Relaxed structures from a DFT study of the fcc Cu(111) / 7 atomic planes of bcc Ta(110) / fcc Cu(111) junction

They can include metastable forms and reference structures, such as a clean host or a free molecule. Learned potentials proposed many of the starting structures, and made any amorphous part.

The stack (Cu138Ta70), relaxed in r2SCAN under constraints:
208
Lattice="8.7011 0 0 2.3078 8.8977 0 0 0 49" pbc="T T F"
Cu 2.976 0.09 6.5
Cu 7.327 0.09 6.5
Cu 0.82 1.361 6.5
Cu 5.17 1.361 6.5
Cu 3.014 2.632 6.5
Cu 7.365 2.632 6.5
Cu 5.208 3.903 6.5
Cu 9.559 3.903 6.5
Cu 3.052 5.174 6.5
Cu 7.402 5.174 6.5
Cu 5.246 6.445 6.5
Cu 9.597 6.445 6.5
Cu 3.09 7.716 6.5
Cu 7.44 7.716 6.5
Cu 1.511 0.072 8.565
Cu 5.861 0.072 8.565
Cu 3.705 1.343 8.565
Cu 8.056 1.343 8.565
Cu 1.549 2.614 8.565
Cu 5.899 2.614 8.565
Cu 3.743 3.885 8.565
Cu 8.093 3.885 8.565
Cu 1.587 5.156 8.565
Cu 5.937 5.156 8.565
Cu 3.781 6.427 8.565
Cu 8.131 6.427 8.565
Cu 5.975 7.699 8.565
Cu 10.326 7.699 8.565
Cu 0.04 0.028 10.614
Cu 2.241 1.313 10.629
Cu 6.585 1.304 10.598
Cu 4.456 2.599 10.622
Cu 8.785 2.588 10.571
Cu 2.293 3.863 10.595
Cu 6.635 3.885 10.597
Cu 4.48 5.147 10.629
Cu 8.832 5.137 10.609
Cu 2.327 6.399 10.632
Cu 6.665 6.412 10.644
Cu 8.847 7.652 10.624
Cu 4.398 0.057 10.668
Cu 4.524 7.684 10.653
Cu 7.216 0.001 12.647
Cu 0.706 1.321 12.634
Cu 3.02 2.575 12.641
Cu 7.288 2.573 12.576
Cu 9.537 3.801 12.609
Cu 5.139 1.358 12.745
Cu 5.217 3.867 12.689
Cu 3.022 5.059 12.706
Cu 7.407 5.12 12.696
Cu 5.189 6.36 12.747
Cu 9.573 6.371 12.699
Cu 3.055 7.646 12.703
Cu 2.928 0.086 12.779
Cu 7.345 7.652 12.754
Cu 8.098 3.588 14.62
Cu 1.249 0.183 14.684
Cu 7.512 1.298 14.682
Cu 1.716 2.488 14.663
Cu 1.451 4.937 14.712
Cu 10.215 7.74 14.739
Cu 5.299 0.107 14.824
Cu 3.97 3.603 14.779
Cu 6.069 5.036 14.802
Cu 3.512 6.235 14.819
Cu 8.141 6.424 14.826
Cu 5.543 7.609 14.834
Ta 3.463 1.001 16.712
Ta 5.817 2.694 16.705
Ta 8.988 1.848 16.864
Ta 2.477 3.673 16.946
Ta 6.805 0.019 16.955
Ta 7.931 4.57 16.963
Ta 4.721 5.355 17
Ta 10.15 6.297 16.988
Ta 6.87 7.218 17.013
Ta 3.671 8.013 16.985
Ta 1.916 1.401 19.146
Ta 7.36 2.287 19.143
Ta 5.141 0.531 19.158
Ta 4.138 3.154 19.154
Ta 9.563 4.062 19.223
Ta 6.317 4.948 19.244
Ta 10.726 8.524 19.233
Ta 3.082 5.835 19.262
Ta 8.51 6.749 19.265
Ta 5.275 7.633 19.254
Ta 6.788 0.067 21.533
Ta 3.534 0.968 21.501
Ta 8.988 1.841 21.508
Ta 5.74 2.715 21.496
Ta 2.487 3.617 21.524
Ta 7.933 4.504 21.531
Ta 3.65 8.077 21.54
Ta 4.695 5.386 21.561
Ta 10.143 6.291 21.566
Ta 6.889 7.195 21.565
Ta 5.16 0.508 23.864
Ta 1.908 1.398 23.86
Ta 7.359 2.277 23.855
Ta 4.108 3.172 23.855
Ta 9.557 4.058 23.861
Ta 6.31 4.951 23.869
Ta 3.064 5.845 23.881
Ta 8.513 6.736 23.884
Ta 5.266 7.633 23.879
Ta 10.72 8.516 23.874
Ta 6.783 0.061 26.227
Ta 3.531 0.948 26.21
Ta 8.982 1.836 26.206
Ta 5.731 2.723 26.193
Ta 2.479 3.615 26.198
Ta 7.929 4.507 26.188
Ta 4.683 5.398 26.204
Ta 10.133 6.29 26.211
Ta 6.885 7.183 26.222
Ta 3.638 8.07 26.218
Ta 1.906 1.393 28.533
Ta 7.349 2.279 28.516
Ta 4.105 3.165 28.508
Ta 9.55 4.065 28.503
Ta 6.307 4.951 28.505
Ta 3.052 5.844 28.519
Ta 8.509 6.74 28.529
Ta 5.155 0.492 28.552
Ta 5.255 7.616 28.55
Ta 10.71 8.523 28.553
Ta 3.507 0.943 30.827
Ta 8.982 1.886 30.827
Ta 5.7 2.736 30.785
Ta 2.483 3.63 30.8
Ta 7.929 4.506 30.775
Ta 4.674 5.373 30.809
Ta 10.15 6.275 30.798
Ta 3.628 8.063 30.842
Ta 6.787 0.068 30.882
Ta 6.887 7.131 30.852
Cu 6.985 2.505 33.028
Cu 4.56 3.74 33.04
Cu 9.138 3.791 33.012
Cu 6.654 5.072 33.005
Cu 8.819 6.334 33.043
Cu 4.735 1.276 33.112
Cu 2.449 2.394 33.117
Cu 2.524 5.131 33.067
Cu 2.367 7.575 33.136
Cu 4.629 6.48 33.171
Cu 4.707 8.887 33.173
Cu 8.952 1.107 33.254
Cu 6.816 7.733 33.323
Cu 9.033 8.859 33.401
Cu 7.532 3.806 35.12
Cu 9.705 5.052 35.146
Cu 3.146 1.231 35.232
Cu 0.974 2.509 35.203
Cu 5.353 2.533 35.176
Cu 3.153 3.77 35.169
Cu 5.331 5.045 35.171
Cu 3.183 6.308 35.227
Cu 7.517 6.302 35.219
Cu 7.488 1.269 35.297
Cu 9.722 7.537 35.291
Cu 5.369 7.592 35.308
Cu 3.231 8.818 35.277
Cu 7.577 8.89 35.352
Cu 1.651 1.223 37.289
Cu 6.007 1.242 37.322
Cu 3.858 2.497 37.272
Cu 8.209 2.512 37.292
Cu 1.701 3.762 37.269
Cu 6.059 3.767 37.258
Cu 3.893 5.019 37.278
Cu 8.247 5.025 37.263
Cu 1.73 6.28 37.3
Cu 6.078 6.285 37.3
Cu 3.911 7.558 37.323
Cu 8.265 7.557 37.322
Cu 6.104 8.849 37.333
Cu 10.46 8.841 37.315
Cu 4.547 1.194 39.352
Cu 8.897 1.194 39.352
Cu 2.39 2.465 39.352
Cu 6.741 2.465 39.352
Cu 4.585 3.736 39.352
Cu 8.935 3.736 39.352
Cu 2.428 5.007 39.352
Cu 6.779 5.007 39.352
Cu 4.622 6.278 39.352
Cu 8.973 6.278 39.352
Cu 2.466 7.549 39.352
Cu 6.817 7.549 39.352
Cu 4.66 8.82 39.352
Cu 9.011 8.82 39.352
Cu 3.081 1.176 41.417
Cu 7.432 1.176 41.417
Cu 0.925 2.447 41.417
Cu 5.276 2.447 41.417
Cu 3.119 3.718 41.417
Cu 7.47 3.718 41.417
Cu 5.313 4.989 41.417
Cu 9.664 4.989 41.417
Cu 3.157 6.26 41.417
Cu 7.508 6.26 41.417
Cu 5.351 7.531 41.417
Cu 9.702 7.531 41.417
Cu 3.195 8.802 41.417
Cu 7.545 8.802 41.417

The stack (Cu138Ta70), relaxed in r2SCAN under constraints:
208
Lattice="8.7011 0 0 2.3078 8.8977 0 0 0 49" pbc="T T F"
Cu 2.976 0.09 6.5
Cu 7.327 0.09 6.5
Cu 0.82 1.361 6.5
Cu 5.17 1.361 6.5
Cu 3.014 2.632 6.5
Cu 7.365 2.632 6.5
Cu 5.208 3.903 6.5
Cu 9.559 3.903 6.5
Cu 3.052 5.174 6.5
Cu 7.402 5.174 6.5
Cu 5.246 6.445 6.5
Cu 9.597 6.445 6.5
Cu 3.09 7.716 6.5
Cu 7.44 7.716 6.5
Cu 1.511 0.072 8.565
Cu 5.861 0.072 8.565
Cu 3.705 1.343 8.565
Cu 8.056 1.343 8.565
Cu 1.549 2.614 8.565
Cu 5.899 2.614 8.565
Cu 3.743 3.885 8.565
Cu 8.093 3.885 8.565
Cu 1.587 5.156 8.565
Cu 5.937 5.156 8.565
Cu 3.781 6.427 8.565
Cu 8.131 6.427 8.565
Cu 5.975 7.699 8.565
Cu 10.326 7.699 8.565
Cu 0.062 0.06 10.588
Cu 4.412 0.063 10.606
Cu 2.259 1.327 10.63
Cu 6.601 1.337 10.604
Cu 4.437 2.605 10.643
Cu 8.799 2.592 10.631
Cu 2.288 3.86 10.642
Cu 6.625 3.851 10.645
Cu 4.481 5.13 10.645
Cu 8.823 5.115 10.629
Cu 2.32 6.401 10.618
Cu 6.67 6.382 10.61
Cu 4.535 7.679 10.626
Cu 8.871 7.67 10.581
Cu 7.292 0.026 12.596
Cu 7.379 7.631 12.594
Cu 3.057 7.702 12.625
Cu 3.004 0.042 12.699
Cu 0.814 1.284 12.686
Cu 5.167 1.327 12.682
Cu 7.365 2.57 12.717
Cu 9.536 3.841 12.723
Cu 3.007 5.128 12.699
Cu 7.324 5.086 12.716
Cu 5.227 6.402 12.714
Cu 9.505 6.39 12.654
Cu 2.98 2.558 12.757
Cu 5.146 3.826 12.776
Cu 3.711 6.529 14.639
Cu 8.115 8.77 14.576
Cu 8.052 1.127 14.717
Cu 1.467 5.25 14.746
Cu 10.259 7.641 14.681
Cu 1.709 0.003 14.761
Cu 3.863 1.306 14.835
Cu 1.426 2.477 14.821
Cu 8.091 3.914 14.827
Cu 7.768 6.408 14.767
Cu 6.033 2.531 14.859
Cu 3.484 3.856 14.872
Cu 5.645 5.088 14.864
Ta 5.913 7.616 16.763
Ta 5.822 0.537 17.007
Ta 8.029 2.295 17.048
Ta 3.723 5.781 17.033
Ta 9.151 6.729 16.988
Ta 2.68 8.494 16.992
Ta 2.534 1.393 17.06
Ta 4.763 3.156 17.072
Ta 1.509 4.04 17.059
Ta 6.987 4.938 17.071
Ta 7.521 7.189 19.237
Ta 4.314 8.036 19.238
Ta 7.445 0.046 19.291
Ta 4.185 0.932 19.304
Ta 0.94 1.821 19.33
Ta 6.388 2.719 19.341
Ta 3.148 3.605 19.344
Ta 8.59 4.508 19.337
Ta 5.348 5.391 19.319
Ta 2.082 6.282 19.297
Ta 5.813 0.485 21.607
Ta 2.565 1.376 21.623
Ta 8.014 2.271 21.641
Ta 1.52 4.058 21.644
Ta 6.967 4.951 21.637
Ta 3.718 5.84 21.62
Ta 9.165 6.725 21.615
Ta 5.919 7.612 21.59
Ta 2.671 8.497 21.61
Ta 4.768 3.164 21.662
Ta 7.438 0.04 23.945
Ta 4.187 0.94 23.944
Ta 0.939 1.829 23.962
Ta 6.393 2.718 23.979
Ta 3.143 3.616 23.978
Ta 8.594 4.5 23.976
Ta 5.343 5.392 23.969
Ta 2.094 6.277 23.964
Ta 7.544 7.165 23.956
Ta 4.293 8.056 23.95
Ta 5.813 0.489 26.262
Ta 2.566 1.385 26.282
Ta 8.013 2.281 26.298
Ta 4.768 3.171 26.314
Ta 1.516 4.057 26.314
Ta 6.969 4.947 26.335
Ta 3.723 5.83 26.312
Ta 9.171 6.714 26.309
Ta 5.919 7.605 26.291
Ta 2.667 8.496 26.282
Ta 7.434 0.048 28.584
Ta 4.195 0.934 28.581
Ta 0.937 1.837 28.59
Ta 6.397 2.721 28.611
Ta 3.132 3.612 28.629
Ta 2.102 6.274 28.632
Ta 7.543 7.16 28.616
Ta 4.295 8.047 28.592
Ta 8.572 4.52 28.688
Ta 5.365 5.367 28.687
Ta 5.811 0.484 30.853
Ta 2.557 1.369 30.867
Ta 8.035 2.267 30.855
Ta 4.772 3.111 30.893
Ta 1.5 4.059 30.937
Ta 3.731 5.824 30.933
Ta 9.179 6.764 30.917
Ta 5.891 7.62 30.863
Ta 2.683 8.521 30.877
Ta 6.963 4.947 31.161
Cu 0.443 1.245 33.098
Cu 4.536 1.187 33.053
Cu 6.697 2.419 33.062
Cu 7.223 7.534 33.088
Cu 4.787 8.706 33.104
Cu 9.394 8.761 33.065
Cu 2.52 2.582 33.179
Cu 8.818 3.74 33.158
Cu 2.611 4.972 33.244
Cu 5.069 6.232 33.163
Cu 2.712 7.356 33.208
Cu 4.764 3.861 33.286
Cu 9.168 6.102 33.348
Cu 6.199 1.157 35.149
Cu 1.888 1.173 35.201
Cu 8.377 2.417 35.209
Cu 4.06 2.459 35.225
Cu 6.281 3.733 35.211
Cu 6.364 6.271 35.225
Cu 4.175 7.513 35.239
Cu 8.528 7.556 35.242
Cu 6.341 8.786 35.168
Cu 10.725 8.799 35.207
Cu 1.857 3.721 35.27
Cu 4.11 5.033 35.299
Cu 8.432 4.962 35.331
Cu 1.951 6.255 35.329
Cu 3.342 1.191 37.283
Cu 7.678 1.182 37.28
Cu 1.175 2.446 37.296
Cu 5.535 2.461 37.28
Cu 3.374 3.732 37.306
Cu 7.723 3.713 37.315
Cu 5.589 5.01 37.299
Cu 9.925 5.001 37.344
Cu 3.423 6.289 37.337
Cu 7.774 6.292 37.318
Cu 5.62 7.556 37.295
Cu 9.962 7.566 37.32
Cu 3.459 8.821 37.293
Cu 7.798 8.833 37.282
Cu 0.446 1.216 39.36
Cu 4.797 1.216 39.36
Cu 2.641 2.487 39.36
Cu 6.991 2.487 39.36
Cu 4.835 3.758 39.36
Cu 9.185 3.758 39.36
Cu 2.678 5.029 39.36
Cu 7.029 5.029 39.36
Cu 4.873 6.3 39.36
Cu 9.223 6.3 39.36
Cu 2.716 7.571 39.36
Cu 7.067 7.571 39.36
Cu 4.91 8.843 39.36
Cu 9.261 8.843 39.36
Cu 1.912 1.234 41.425
Cu 6.262 1.234 41.425
Cu 4.106 2.505 41.425
Cu 8.456 2.505 41.425
Cu 1.95 3.776 41.425
Cu 6.3 3.776 41.425
Cu 4.144 5.047 41.425
Cu 8.494 5.047 41.425
Cu 1.987 6.318 41.425
Cu 6.338 6.318 41.425
Cu 4.182 7.589 41.425
Cu 8.532 7.589 41.425
Cu 6.376 8.861 41.425
Cu 10.726 8.861 41.425

One of the parted halves (Cu70Ta70), relaxed in r2SCAN with the first 28 atoms held:
140
Lattice="8.7011 0 0 2.3078 8.8977 0 0 0 49" pbc="T T F"
Cu 2.976 0.09 6.5
Cu 7.327 0.09 6.5
Cu 0.82 1.361 6.5
Cu 5.17 1.361 6.5
Cu 3.014 2.632 6.5
Cu 7.365 2.632 6.5
Cu 5.208 3.903 6.5
Cu 9.559 3.903 6.5
Cu 3.052 5.174 6.5
Cu 7.402 5.174 6.5
Cu 5.246 6.445 6.5
Cu 9.597 6.445 6.5
Cu 3.09 7.716 6.5
Cu 7.44 7.716 6.5
Cu 1.511 0.072 8.565
Cu 5.861 0.072 8.565
Cu 3.705 1.343 8.565
Cu 8.056 1.343 8.565
Cu 1.549 2.614 8.565
Cu 5.899 2.614 8.565
Cu 3.743 3.885 8.565
Cu 8.093 3.885 8.565
Cu 1.587 5.156 8.565
Cu 5.937 5.156 8.565
Cu 3.781 6.427 8.565
Cu 8.131 6.427 8.565
Cu 5.975 7.699 8.565
Cu 10.326 7.699 8.565
Cu 0.063 0.045 10.62
Cu 4.412 0.031 10.593
Cu 2.262 1.327 10.597
Cu 6.617 1.324 10.592
Cu 4.455 2.607 10.602
Cu 8.803 2.611 10.605
Cu 2.285 3.879 10.635
Cu 6.64 3.877 10.626
Cu 8.827 5.14 10.644
Cu 2.317 6.392 10.643
Cu 4.512 7.646 10.612
Cu 8.868 7.668 10.643
Cu 4.471 5.133 10.664
Cu 6.663 6.398 10.658
Cu 5.15 1.283 12.586
Cu 0.803 1.357 12.627
Cu 3.014 2.614 12.646
Cu 5.235 8.883 12.591
Cu 7.284 0.056 12.672
Cu 7.351 2.582 12.65
Cu 5.212 3.852 12.719
Cu 9.538 3.856 12.732
Cu 7.392 5.12 12.745
Cu 9.566 6.389 12.741
Cu 3.041 7.633 12.682
Cu 7.376 7.646 12.726
Cu 3.015 5.101 12.802
Cu 5.188 6.358 12.791
Cu 3.672 1.221 14.528
Cu 1.454 0.104 14.594
Cu 8.093 1.313 14.749
Cu 5.902 2.401 14.669
Cu 5.742 0 14.795
Cu 1.704 2.595 14.801
Cu 8.075 3.715 14.81
Cu 8.13 6.451 14.843
Cu 10.259 7.783 14.753
Cu 3.926 3.816 14.885
Cu 1.472 5.069 14.901
Cu 6.052 5.108 14.888
Cu 3.585 6.39 14.931
Cu 5.775 7.646 14.887
Ta 3.794 1.466 17.043
Ta 7.01 0.55 17.084
Ta 9.193 2.33 17.097
Ta 5.989 3.265 17.089
Ta 2.684 4.115 17.139
Ta 8.182 5.011 17.124
Ta 4.916 5.88 17.148
Ta 10.38 6.753 17.123
Ta 7.133 7.661 17.128
Ta 3.898 8.519 17.077
Ta 8.642 0.1 19.376
Ta 5.395 1.007 19.374
Ta 2.146 1.875 19.374
Ta 7.601 2.776 19.392
Ta 4.343 3.661 19.406
Ta 9.8 4.549 19.42
Ta 6.544 5.447 19.42
Ta 3.302 6.333 19.424
Ta 8.746 7.227 19.407
Ta 5.502 8.122 19.399
Ta 7.018 0.552 21.709
Ta 3.769 1.441 21.702
Ta 9.222 2.326 21.712
Ta 5.971 3.217 21.716
Ta 2.721 4.107 21.73
Ta 8.173 4.997 21.731
Ta 4.922 5.888 21.737
Ta 10.374 6.782 21.727
Ta 7.123 7.671 21.722
Ta 3.875 8.562 21.708
Ta 8.643 0.109 24.058
Ta 5.395 0.994 24.056
Ta 2.143 1.885 24.058
Ta 7.596 2.773 24.059
Ta 4.344 3.661 24.063
Ta 9.798 4.555 24.066
Ta 6.546 5.442 24.067
Ta 3.299 6.337 24.066
Ta 8.749 7.225 24.063
Ta 5.501 8.115 24.059
Ta 7.018 0.551 26.388
Ta 3.769 1.44 26.387
Ta 9.22 2.329 26.388
Ta 5.97 3.22 26.39
Ta 2.721 4.108 26.391
Ta 8.172 4.999 26.393
Ta 4.922 5.889 26.392
Ta 10.375 6.779 26.392
Ta 7.124 7.67 26.39
Ta 3.875 8.559 26.388
Ta 8.644 0.105 28.724
Ta 5.393 0.996 28.724
Ta 2.144 1.885 28.724
Ta 7.595 2.775 28.725
Ta 4.345 3.665 28.726
Ta 9.797 4.554 28.726
Ta 6.547 5.445 28.727
Ta 3.298 6.334 28.726
Ta 8.75 7.224 28.726
Ta 5.501 8.114 28.725
Ta 7.018 0.55 30.947
Ta 3.769 1.441 30.949
Ta 9.22 2.328 30.947
Ta 5.97 3.221 30.95
Ta 2.721 4.108 30.949
Ta 8.172 4.999 30.95
Ta 4.922 5.889 30.95
Ta 10.374 6.778 30.949
Ta 7.124 7.669 30.948
Ta 3.876 8.558 30.949

One of the parted halves (Cu70), relaxed in r2SCAN with the first 28 atoms held:
70
Lattice="8.7011 0 0 2.3078 8.8977 0 0 0 49" pbc="T T F"
Cu 2.812 0.308 39.548
Cu 7.162 0.308 39.548
Cu 0.655 1.579 39.548
Cu 5.006 1.579 39.548
Cu 2.85 2.85 39.548
Cu 7.2 2.85 39.548
Cu 5.044 4.121 39.548
Cu 9.394 4.121 39.548
Cu 2.888 5.392 39.548
Cu 7.238 5.392 39.548
Cu 5.082 6.663 39.548
Cu 9.432 6.663 39.548
Cu 2.925 7.934 39.548
Cu 7.276 7.934 39.548
Cu 1.346 0.29 41.613
Cu 5.697 0.29 41.613
Cu 3.541 1.561 41.613
Cu 7.891 1.561 41.613
Cu 1.384 2.832 41.613
Cu 5.735 2.832 41.613
Cu 3.578 4.103 41.613
Cu 7.929 4.103 41.613
Cu 1.422 5.374 41.613
Cu 5.773 5.374 41.613
Cu 3.616 6.645 41.613
Cu 7.967 6.645 41.613
Cu 5.811 7.916 41.613
Cu 10.161 7.916 41.613
Cu 2.866 0.357 33.39
Cu 7.217 0.357 33.389
Cu 0.71 1.628 33.389
Cu 5.061 1.628 33.389
Cu 2.904 2.899 33.389
Cu 7.255 2.899 33.39
Cu 5.099 4.171 33.389
Cu 9.449 4.17 33.389
Cu 2.942 5.441 33.389
Cu 7.293 5.441 33.39
Cu 5.136 6.712 33.39
Cu 9.486 6.712 33.389
Cu 2.98 7.983 33.389
Cu 7.33 7.983 33.389
Cu 1.399 0.345 35.433
Cu 5.749 0.345 35.433
Cu 3.593 1.615 35.433
Cu 7.943 1.615 35.433
Cu 1.436 2.887 35.433
Cu 5.787 2.887 35.433
Cu 3.63 4.157 35.433
Cu 7.981 4.158 35.433
Cu 1.474 5.428 35.433
Cu 5.824 5.429 35.433
Cu 3.668 6.7 35.433
Cu 8.019 6.7 35.433
Cu 5.863 7.971 35.433
Cu 10.212 7.971 35.433
Cu 4.28 0.326 37.491
Cu 8.631 0.326 37.491
Cu 2.124 1.597 37.491
Cu 6.474 1.597 37.491
Cu 4.318 2.868 37.491
Cu 8.668 2.868 37.491
Cu 2.162 4.139 37.491
Cu 6.512 4.139 37.491
Cu 4.356 5.41 37.491
Cu 8.706 5.41 37.491
Cu 2.2 6.681 37.491
Cu 6.55 6.681 37.491
Cu 4.393 7.952 37.491
Cu 8.744 7.952 37.491
